Relaxed point defects in Ca3Pd (Pnma)

Each is one defect in a periodic cell, named by the atoms that it adds and removes. Nearby atoms may have rearranged, and its site needn't be the most stable one. Unless it was free, the lattice is the bulk crystal's, which may come from another functional.

One interstitial H atom (Ca12HPd4), relaxed in r2SCAN with the lattice free:
17
Lattice="0.0002 -0.0359 6.6018 7.7228 -0.0103 0.0002 -0.013 9.6982 -0.0526" pbc="T T T"
Pd 4.812 7.296 0.243
Ca 0.288 2.465 0.912
Ca 2.557 9.069 1.048
Ca 2.602 5.496 1.148
Ca 6.348 5.514 2.217
Ca 6.373 9.08 2.196
Ca 4.192 2.51 2.376
Pd 0.919 7.325 2.947
H 3.878 4.857 3.28
Pd 6.8 2.369 3.625
Ca 3.528 7.194 4.195
Ca 1.349 0.624 4.38
Ca 1.362 4.19 4.354
Ca 5.12 4.208 5.42
Ca 5.161 0.634 5.528
Ca 7.432 7.241 5.662
Pd 2.908 2.416 6.328
